Relaxed structures from a DFT study of gaseous SnHCl2; name: dichlorohydridotin

They can include metastable forms and fragments. An ion may have rearranged or come apart. Learned potentials proposed many of the starting structures.

The cation of SnHCl2 (2 Cl, 1 H and 1 Sn atoms, charge +1, singlet), relaxed in ωB97X-D3(BJ):
4
pbc="F F F"
Sn -0.127 0.074 0.107
H -1.295 0.753 1.094
Cl -0.327 -0.02 -2.102
Cl 1.749 -0.808 0.9

The anion of SnHCl2 (2 Cl, 1 H and 1 Sn atoms, charge -1, singlet), relaxed in ωB97X-D3(BJ):
4
pbc="F F F"
Sn -0.416 -0.805 0.014
H -1.212 0.502 0.934
Cl -0.161 0.634 -1.987
Cl 1.789 -0.331 1.039
